Relaxed structures from a DFT study of C2 adsorbed on Al/Co-terminated CoAl(110)

They can include metastable forms and reference structures, such as a clean host or a free molecule. Learned potentials proposed many of the starting structures, and made any amorphous part.

A slab (Al32C2Co32), relaxed in rev-vdW-DF2 with the first 32 atoms held:
66
Lattice="9.8332 0 0 -3.2777 9.2708 0 0 0 20" pbc="T T F"
Al 0 0 6
Co 2.458 0 6
Al 4.917 0 6
Co 7.375 0 6
Co -0.819 2.318 6
Al 1.639 2.318 6
Co 4.097 2.318 6
Al 6.555 2.318 6
Al -1.639 4.635 6
Co 0.819 4.635 6
Al 3.278 4.635 6
Co 5.736 4.635 6
Co -2.458 6.953 6
Al 0 6.953 6
Co 2.458 6.953 6
Al 4.917 6.953 6
Co 0.819 1.159 8.007
Al 3.278 1.159 8.007
Co 5.736 1.159 8.007
Al 8.194 1.159 8.007
Al 0 3.477 8.007
Co 2.458 3.477 8.007
Al 4.917 3.477 8.007
Co 7.375 3.477 8.007
Co -0.819 5.794 8.007
Al 1.639 5.794 8.007
Co 4.097 5.794 8.007
Al 6.555 5.794 8.007
Al -1.639 8.112 8.007
Co 0.819 8.112 8.007
Al 3.278 8.112 8.007
Co 5.736 8.112 8.007
Co 2.435 0.016 10.02
Co -0.82 2.318 9.997
Al 1.641 2.317 10.034
Co 4.097 2.318 10
Al 6.553 2.319 10.034
Co 0.824 4.642 9.989
Al 3.288 4.641 10.006
Co 5.759 4.619 10.02
Al 8.192 4.637 10.034
Al 4.914 6.942 10.006
Co -2.458 6.953 10
Al 0.002 6.965 10.006
Co 2.458 6.953 9.998
Al -3.276 9.269 10.034
Al 1.629 9.265 10.006
Co 4.092 9.264 9.989
Co 5.688 1.124 11.928
Co 2.506 3.511 11.928
Co 4.106 5.788 11.937
Co -0.803 5.851 11.928
Co 0.81 8.118 11.937
Co 5.719 8.056 11.928
Al 8.107 1.036 12.039
Al 0.087 3.6 12.039
Co 0.844 1.142 12.054
Al 3.282 1.16 12.139
Al 4.912 3.476 12.139
Co 7.35 3.494 12.055
Al 6.555 5.799 12.139
Al -1.638 8.108 12.139
Al 1.662 5.827 12.159
Al 3.255 8.08 12.159
C -0.283 1.938 13.289
C 8.477 2.697 13.29

A slab (Al32C2Co32), relaxed in rev-vdW-DF2 with the first 32 atoms held:
66
Lattice="9.8332 0 0 -3.2777 9.2708 0 0 0 20" pbc="T T F"
Al 0 0 6
Co 2.458 0 6
Al 4.917 0 6
Co 7.375 0 6
Co -0.819 2.318 6
Al 1.639 2.318 6
Co 4.097 2.318 6
Al 6.555 2.318 6
Al -1.639 4.635 6
Co 0.819 4.635 6
Al 3.278 4.635 6
Co 5.736 4.635 6
Co -2.458 6.953 6
Al 0 6.953 6
Co 2.458 6.953 6
Al 4.917 6.953 6
Co 0.819 1.159 8.007
Al 3.278 1.159 8.007
Co 5.736 1.159 8.007
Al 8.194 1.159 8.007
Al 0 3.477 8.007
Co 2.458 3.477 8.007
Al 4.917 3.477 8.007
Co 7.375 3.477 8.007
Co -0.819 5.794 8.007
Al 1.639 5.794 8.007
Co 4.097 5.794 8.007
Al 6.555 5.794 8.007
Al -1.639 8.112 8.007
Co 0.819 8.112 8.007
Al 3.278 8.112 8.007
Co 5.736 8.112 8.007
Al 0 0 9.984
Al 4.917 0 10.016
Co 7.366 0.009 9.992
Co -0.809 2.33 10.032
Al 1.652 2.309 10.015
Co 4.109 2.312 9.992
Al 6.562 2.327 10.012
Al -1.639 4.635 10.015
Co 0.811 4.622 10.032
Al 3.278 4.635 9.984
Co 5.744 4.649 10.032
Al -0.007 6.944 10.012
Co 7.365 6.941 10.032
Co 2.447 6.958 9.992
Al 4.904 6.962 10.014
Co -0.811 9.262 9.992
Co 0.829 1.097 11.911
Co 5.75 1.179 11.934
Co 2.52 3.488 11.911
Co 4.035 5.783 11.911
Co 0.805 8.091 11.934
Co 5.727 8.174 11.911
Co 7.406 3.52 12.003
Co -0.849 5.749 12.002
Al 3.281 1.157 12.123
Al 8.207 1.174 12.133
Al 4.927 3.494 12.133
Al 1.629 5.777 12.133
Al -1.652 8.096 12.132
Al 3.275 8.114 12.123
Al 0.18 3.349 12.288
Al 6.375 5.922 12.286
C -1.104 4.257 13.411
C 7.658 5.014 13.41

A slab (Al32C2Co32), relaxed in rev-vdW-DF2 with the first 32 atoms held:
66
Lattice="9.8332 0 0 -3.2777 9.2708 0 0 0 20" pbc="T T F"
Al 0 0 6
Co 2.458 0 6
Al 4.917 0 6
Co 7.375 0 6
Co -0.819 2.318 6
Al 1.639 2.318 6
Co 4.097 2.318 6
Al 6.555 2.318 6
Al -1.639 4.635 6
Co 0.819 4.635 6
Al 3.278 4.635 6
Co 5.736 4.635 6
Co -2.458 6.953 6
Al 0 6.953 6
Co 2.458 6.953 6
Al 4.917 6.953 6
Co 0.819 1.159 8.007
Al 3.278 1.159 8.007
Co 5.736 1.159 8.007
Al 8.194 1.159 8.007
Al 0 3.477 8.007
Co 2.458 3.477 8.007
Al 4.917 3.477 8.007
Co 7.375 3.477 8.007
Co -0.819 5.794 8.007
Al 1.639 5.794 8.007
Co 4.097 5.794 8.007
Al 6.555 5.794 8.007
Al -1.639 8.112 8.007
Co 0.819 8.112 8.007
Al 3.278 8.112 8.007
Co 5.736 8.112 8.007
Co 2.47 0.001 10.009
Co -0.82 2.322 9.986
Al 1.629 2.331 10.004
Co 4.11 2.313 10.037
Al 6.566 2.325 10.001
Al -1.637 4.642 10.012
Co 0.814 4.649 10
Al 3.281 4.629 9.996
Co 5.735 4.617 10.019
Al 4.928 6.935 10.026
Co -2.446 6.95 10.009
Co 2.449 6.951 10.022
Al 1.639 9.261 9.999
Co 4.101 9.266 9.998
Al 6.555 9.259 9.985
Al 0.008 6.965 10.051
Co 0.764 1.121 11.897
Co 5.869 1.066 11.914
Co 2.445 3.543 11.915
Co 7.387 3.481 11.922
Co 4.112 5.689 11.945
Co 5.794 8.11 11.935
Co -0.82 5.779 11.957
Al 8.23 1.144 12.116
Al 3.095 1.222 12.077
Al 0.008 3.46 12.128
Al 3.396 8.008 12.127
Al -1.592 8.108 12.15
Co 0.955 8.207 12.076
Al 1.633 5.822 12.162
Al 6.549 5.779 12.158
Al 4.914 3.361 12.368
C 4.574 0.331 13.265
C 4.693 1.635 13.462
